Relaxed structures: Fm-3m MgSe(100) on Pm-3m SrTiO3(100)

5 cells of MgSe(100) on 5 of SrTiO3(100), with [03-1] along [012]; the film is strained by +1.2% and +1.2% in the plane and −0.5% along its normal. The learned potential PET-MAD placed the film on the substrate, for up to three pairs of terminations. DFT then relaxed up to 6 Å on each side of the interface, with the rest of the substrate held and the rest of the film rigid, and the same atoms of each slab alone.

The interface (35 Mg, 75 O, 35 Se, 25 Sr and 25 Ti atoms), relaxed in r2SCAN+rVV10:
195
Lattice="3.902 7.804 0 -7.804 3.902 0 0 0 50.4" pbc="T T F"
O -1.954 1.948 6.95
O -5.856 5.85 6.95
O -1.954 5.85 6.95
O 1.948 5.85 6.95
O -1.954 9.752 6.95
Sr -7.8 3.904 7.158
Sr -3.898 3.904 7.158
Sr 0.004 3.904 7.158
Sr -3.898 7.806 7.158
Sr 0.004 7.806 7.158
O -0.001 1.949 8.896
Ti -1.95 1.952 8.85
O -5.854 3.9 8.895
O -1.952 3.9 8.895
O 1.95 3.9 8.895
Ti -5.852 5.854 8.85
O -3.903 5.851 8.896
Ti -1.95 5.854 8.85
O -0.001 5.851 8.896
Ti 1.952 5.854 8.85
O -1.952 7.802 8.895
O 1.95 7.802 8.895
O -3.903 9.753 8.896
Ti -1.95 9.756 8.85
O -0.001 9.753 8.896
O -1.952 1.949 10.861
Sr -7.802 3.903 10.904
Sr -3.9 3.903 10.904
Sr 0.002 3.903 10.904
O -5.854 5.851 10.861
O -1.952 5.851 10.861
O 1.95 5.851 10.861
Sr -3.9 7.805 10.904
Sr 0.002 7.805 10.904
O -1.952 9.753 10.861
O -3.902 1.951 12.796
Ti -1.951 1.951 12.796
O 0 1.951 12.796
O -5.853 3.902 12.796
O -1.951 3.902 12.796
O 1.951 3.902 12.796
Ti -5.853 5.853 12.796
O -3.902 5.853 12.796
Ti -1.951 5.853 12.796
O 0 5.853 12.796
Ti 1.951 5.853 12.796
O -1.951 7.804 12.796
O 1.951 7.804 12.796
O -3.902 9.755 12.796
Ti -1.951 9.755 12.796
Sr 0 0 14.747
O -1.951 1.951 14.747
Sr -3.902 3.902 14.747
Sr 0 3.902 14.747
O -5.853 5.853 14.747
O -1.951 5.853 14.747
O 1.951 5.853 14.747
Sr -3.902 7.804 14.747
Sr 0 7.804 14.747
O -1.951 9.755 14.747
O -3.902 1.951 16.698
Ti -1.951 1.951 16.698
O 0 1.951 16.698
O -5.853 3.902 16.698
O -1.951 3.902 16.698
O 1.951 3.902 16.698
Ti -5.853 5.853 16.698
O -3.902 5.853 16.698
Ti -1.951 5.853 16.698
O 0 5.853 16.698
Ti 1.951 5.853 16.698
O -1.951 7.804 16.698
O 1.951 7.804 16.698
O -3.902 9.755 16.698
Ti -1.951 9.755 16.698
Sr 0 0 18.649
O -1.951 1.951 18.649
Sr -3.902 3.902 18.649
Sr 0 3.902 18.649
O -5.853 5.853 18.649
O -1.951 5.853 18.649
O 1.951 5.853 18.649
Sr -3.902 7.804 18.649
Sr 0 7.804 18.649
O -1.951 9.755 18.649
O 0.006 1.95 20.53
O -1.951 3.914 20.527
O 0.009 5.881 20.534
O -5.823 7.812 20.529
Ti -1.983 9.711 20.539
O -3.864 1.952 20.565
Ti -1.971 1.95 20.599
O -5.835 3.941 20.587
Ti -5.911 5.836 20.591
Ti -1.958 5.808 20.602
Ti 1.905 5.803 20.598
O -1.956 7.796 20.601
O -3.908 9.776 20.615
O -3.886 5.858 20.706
O 1.961 7.813 20.704
O -1.851 9.808 22.386
Sr -0.042 0.026 22.527
Sr -3.879 3.883 22.543
O -1.811 2.166 22.6
O -1.757 5.704 22.608
O 1.801 5.672 22.609
O -6.043 6.011 22.61
Sr 0.009 7.696 22.59
Sr -4.01 7.758 22.553
Sr -0.033 3.888 22.838
O -1.95 7.844 24.145
O -3.838 9.786 24.104
O -3.91 1.96 24.237
O -5.841 3.886 24.196
O -3.905 5.872 24.248
Ti -2.013 9.681 24.16
O 2.001 7.867 24.251
Ti -2.109 1.827 24.475
Ti -5.924 5.662 24.485
Ti 2.016 5.778 24.51
Ti -2.121 5.894 24.483
O 0.032 1.869 24.877
O -2.02 4.06 24.9
O 0.205 6.028 24.89
O -5.665 7.825 24.856
Mg 0.27 6.55 26.929
Mg -5.091 7.622 26.925
Mg -0.137 1.337 26.979
Mg -2.485 4.13 26.979
Se -2.342 7.045 27.036
Se -4.575 10.268 27.022
Se -2.977 1.504 27.096
Se -5.279 4.766 27.073
Se 0.112 3.94 27.414
Mg -1.816 9.848 27.439
Se -0.252 1.154 29.832
Se -2.68 4.297 29.821
Mg -5.346 4.811 29.844
Mg 3.143 6.293 29.82
Se 0.458 6.72 29.814
Mg -2.26 6.983 29.835
Se -4.918 7.489 29.828
Mg -2.935 1.577 29.858
Mg 0.11 3.942 29.931
Se -1.849 9.787 29.902
Mg -0.288 1.207 32.559
Se -3.019 1.598 32.559
Se 0.102 3.939 32.559
Mg -2.629 4.329 32.559
Se -5.36 4.719 32.559
Mg 0.493 6.67 32.559
Se -2.239 7.06 32.559
Mg -4.97 7.45 32.559
Mg -1.849 9.792 32.559
Se -4.58 10.182 32.559
Se -0.288 1.207 35.271
Mg -3.019 1.598 35.271
Mg 0.102 3.939 35.271
Se -2.629 4.329 35.271
Mg -5.36 4.719 35.271
Se 0.493 6.67 35.271
Mg -2.239 7.06 35.271
Se -4.97 7.45 35.271
Se -1.849 9.792 35.271
Mg -4.58 10.182 35.271
Mg -0.288 1.207 37.984
Se -3.019 1.598 37.984
Se 0.102 3.939 37.984
Mg -2.629 4.329 37.984
Se -5.36 4.719 37.984
Mg 0.493 6.67 37.984
Se -2.239 7.06 37.984
Mg -4.97 7.45 37.984
Mg -1.849 9.792 37.984
Se -4.58 10.182 37.984
Se -0.287 1.204 40.656
Se -2.628 4.326 40.656
Se 0.493 6.667 40.656
Se -4.97 7.447 40.656
Se -1.848 9.789 40.656
Mg -3.013 1.599 40.754
Mg 0.108 3.94 40.754
Mg -5.355 4.721 40.754
Mg -2.233 7.062 40.754
Mg -4.574 10.184 40.754
Mg -0.281 1.207 43.27
Mg -2.623 4.329 43.27
Mg 0.499 6.67 43.27
Mg -4.964 7.45 43.27
Mg -1.842 9.791 43.27
Se -3.014 1.593 43.476
Se 0.107 3.934 43.476
Se -5.355 4.715 43.476
Se -2.234 7.056 43.476
Se -4.575 10.177 43.476

The strained slab of Fm-3m MgSe(100) alone (35 Mg and 35 Se atoms), relaxed in r2SCAN+rVV10:
70
Lattice="3.902 7.804 0 -7.804 3.902 0 0 0 30.24" pbc="T T F"
Se -3.029 1.593 6.899
Se 0.093 3.934 6.898
Se -5.37 4.715 6.899
Se -2.248 7.056 6.899
Se -4.59 10.178 6.899
Mg -0.297 1.204 7.124
Mg -2.638 4.326 7.124
Mg 0.484 6.667 7.124
Mg -4.979 7.447 7.124
Mg -1.858 9.788 7.124
Mg -3.028 1.594 9.637
Mg 0.093 3.935 9.637
Mg -5.37 4.715 9.637
Mg -2.248 7.057 9.637
Mg -4.589 10.178 9.637
Se -0.297 1.203 9.727
Se -2.639 4.325 9.727
Se 0.483 6.666 9.727
Se -4.98 7.446 9.727
Se -1.858 9.788 9.727
Mg -0.298 1.205 12.408
Se -3.029 1.595 12.408
Se 0.092 3.936 12.408
Mg -2.639 4.326 12.408
Se -5.37 4.717 12.408
Mg 0.483 6.668 12.408
Se -2.249 7.058 12.408
Mg -4.98 7.448 12.408
Mg -1.859 9.789 12.408
Se -4.59 10.179 12.408
Se -0.298 1.205 15.121
Mg -3.029 1.595 15.121
Mg 0.092 3.936 15.121
Se -2.639 4.326 15.121
Mg -5.37 4.717 15.121
Se 0.483 6.668 15.121
Mg -2.249 7.058 15.121
Se -4.98 7.448 15.121
Se -1.859 9.789 15.121
Mg -4.59 10.179 15.121
Mg -0.298 1.205 17.833
Se -3.029 1.595 17.833
Se 0.092 3.936 17.833
Mg -2.639 4.326 17.833
Se -5.37 4.717 17.833
Mg 0.483 6.668 17.833
Se -2.249 7.058 17.833
Mg -4.98 7.448 17.833
Mg -1.859 9.789 17.833
Se -4.59 10.179 17.833
Se -0.297 1.202 20.505
Se -2.639 4.323 20.505
Se 0.483 6.665 20.505
Se -4.98 7.445 20.505
Se -1.858 9.786 20.505
Mg -3.023 1.597 20.604
Mg 0.098 3.938 20.604
Mg -5.365 4.718 20.604
Mg -2.243 7.06 20.604
Mg -4.584 10.181 20.604
Mg -0.291 1.204 23.12
Mg -2.633 4.326 23.12
Mg 0.489 6.667 23.12
Mg -4.974 7.448 23.12
Mg -1.852 9.789 23.12
Se -3.024 1.591 23.326
Se 0.097 3.932 23.326
Se -5.365 4.712 23.326
Se -2.244 7.053 23.326
Se -4.585 10.175 23.326

The interface (35 Mg, 75 O, 35 Se, 25 Sr and 25 Ti atoms), relaxed in r2SCAN+rVV10:
195
Lattice="3.902 7.804 0 -7.804 3.902 0 0 0 50.4" pbc="T T F"
O -3.856 1.98 6.731
O 0.046 1.979 6.731
O -5.815 3.937 6.725
O -1.913 3.937 6.725
O -3.856 5.881 6.731
O 0.046 5.881 6.731
O -5.815 7.839 6.725
O -1.913 7.839 6.725
O 1.989 7.839 6.725
O -3.856 9.783 6.731
Ti -2.012 1.904 6.819
Ti -5.914 5.806 6.819
Ti -2.012 5.806 6.819
Ti 1.89 5.806 6.819
Ti -2.012 9.708 6.819
Sr -3.937 3.886 8.559
Sr -0.035 3.886 8.559
Sr -3.937 7.787 8.559
Sr -0.035 7.787 8.559
Sr 3.867 7.787 8.559
O -1.932 1.957 8.659
O -5.834 5.859 8.659
O -1.932 5.859 8.659
O 1.97 5.859 8.659
O -1.932 9.761 8.659
Ti -1.994 1.948 10.627
O -3.88 1.952 10.61
O 0.022 1.952 10.61
O -5.825 3.902 10.61
O -1.923 3.902 10.61
Ti -5.896 5.85 10.627
Ti -1.994 5.85 10.627
Ti 1.908 5.85 10.627
O -3.88 5.854 10.61
O 0.022 5.854 10.61
O -5.825 7.804 10.61
O -1.923 7.804 10.61
O 1.979 7.804 10.61
O -3.88 9.756 10.61
Ti -1.994 9.752 10.627
Sr 0 0 12.549
O -1.951 1.951 12.549
Sr -3.902 3.902 12.549
Sr 0 3.902 12.549
O -5.853 5.853 12.549
O -1.951 5.853 12.549
O 1.951 5.853 12.549
Sr -3.902 7.804 12.549
Sr 0 7.804 12.549
O -1.951 9.755 12.549
O -3.902 1.951 14.5
Ti -1.951 1.951 14.5
O 0 1.951 14.5
O -5.853 3.902 14.5
O -1.951 3.902 14.5
O 1.951 3.902 14.5
Ti -5.853 5.853 14.5
O -3.902 5.853 14.5
Ti -1.951 5.853 14.5
O 0 5.853 14.5
Ti 1.951 5.853 14.5
O -1.951 7.804 14.5
O 1.951 7.804 14.5
O -3.902 9.755 14.5
Ti -1.951 9.755 14.5
Sr 0 0 16.451
O -1.951 1.951 16.451
Sr -3.902 3.902 16.451
Sr 0 3.902 16.451
O -5.853 5.853 16.451
O -1.951 5.853 16.451
O 1.951 5.853 16.451
Sr -3.902 7.804 16.451
Sr 0 7.804 16.451
O -1.951 9.755 16.451
O -3.902 1.951 18.402
Ti -1.951 1.951 18.402
O 0 1.951 18.402
O -5.853 3.902 18.402
O -1.951 3.902 18.402
O 1.951 3.902 18.402
Ti -5.853 5.853 18.402
O -3.902 5.853 18.402
Ti -1.951 5.853 18.402
O 0 5.853 18.402
Ti 1.951 5.853 18.402
O -1.951 7.804 18.402
O 1.951 7.804 18.402
O -3.902 9.755 18.402
Ti -1.951 9.755 18.402
O -1.928 1.907 20.331
Sr -7.772 3.935 20.309
Sr -3.905 3.899 20.312
Sr -0.036 3.866 20.309
O -5.876 5.889 20.327
O -1.91 5.877 20.326
Sr -3.87 7.77 20.307
Sr -0.036 7.836 20.31
O -1.991 9.735 20.332
O 1.956 5.861 20.412
O -5.865 3.888 22.237
O -1.939 3.915 22.222
O -3.915 5.864 22.219
O 0.014 9.742 22.237
O 0.002 1.947 22.296
Ti 1.946 5.85 22.268
O -1.955 7.805 22.293
Ti -1.957 1.975 22.365
O 1.944 3.927 22.404
Ti -5.855 5.826 22.359
Ti -1.982 5.848 22.355
O 0.022 5.862 22.406
O 1.955 7.781 22.431
O -3.928 9.752 22.429
Ti -1.931 9.753 22.368
Sr -3.905 3.899 24.097
Sr 0.021 3.901 24.089
Sr -3.905 7.819 24.089
Sr -0.013 7.769 24.091
Sr 3.873 7.812 24.092
O -1.946 2.1 24.22
O -5.827 5.734 24.212
O -2.084 5.841 24.209
O -1.817 9.759 24.222
O 1.92 5.832 24.625
Mg 1.911 5.824 26.563
Se 1.472 3.087 27.264
Se -3.968 3.856 27.309
Se -0.831 6.216 27.265
Se 2.293 8.523 27.262
Se -3.199 9.297 27.262
Mg -1.258 3.381 27.553
Mg -6.669 4.329 27.578
Mg -3.496 6.559 27.567
Mg -0.541 8.952 27.564
Mg 1.501 3.161 30.02
Mg -0.761 6.184 30.017
Mg 2.262 8.452 30.022
Mg -3.273 9.324 30.026
Se -1.251 3.448 30.114
Mg -3.966 3.854 30.094
Se -6.69 4.256 30.122
Se 1.885 5.805 30.122
Se -3.567 6.573 30.119
Se -0.473 8.939 30.117
Se 1.492 3.072 32.8
Mg -1.239 3.463 32.8
Se -3.97 3.853 32.8
Mg -6.702 4.243 32.8
Mg 1.883 5.804 32.8
Se -0.849 6.194 32.8
Mg -3.58 6.584 32.8
Se 2.273 8.535 32.8
Mg -0.459 8.925 32.8
Se -3.19 9.316 32.8
Mg 1.492 3.072 35.512
Se -1.239 3.463 35.512
Mg -3.97 3.853 35.512
Se -6.702 4.243 35.512
Se 1.883 5.804 35.512
Mg -0.849 6.194 35.512
Se -3.58 6.584 35.512
Mg 2.273 8.535 35.512
Se -0.459 8.925 35.512
Mg -3.19 9.316 35.512
Se 1.492 3.072 38.225
Mg -1.239 3.463 38.225
Se -3.97 3.853 38.225
Mg -6.702 4.243 38.225
Mg 1.883 5.804 38.225
Se -0.849 6.194 38.225
Mg -3.58 6.584 38.225
Se 2.273 8.535 38.225
Mg -0.459 8.925 38.225
Se -3.19 9.316 38.225
Se -1.238 3.46 40.897
Se -6.701 4.24 40.897
Se 1.883 5.801 40.897
Se -3.58 6.581 40.897
Se -0.458 8.922 40.897
Mg 1.498 3.074 40.995
Mg -3.965 3.855 40.995
Mg -0.843 6.196 40.995
Mg 2.279 8.537 40.995
Mg -3.184 9.317 40.995
Mg -1.233 3.462 43.511
Mg -6.695 4.243 43.511
Mg 1.889 5.803 43.511
Mg -3.574 6.584 43.511
Mg -0.452 8.925 43.511
Se 1.497 3.068 43.717
Se -3.965 3.848 43.717
Se -0.844 6.189 43.717
Se 2.278 8.531 43.717
Se -3.185 9.311 43.717
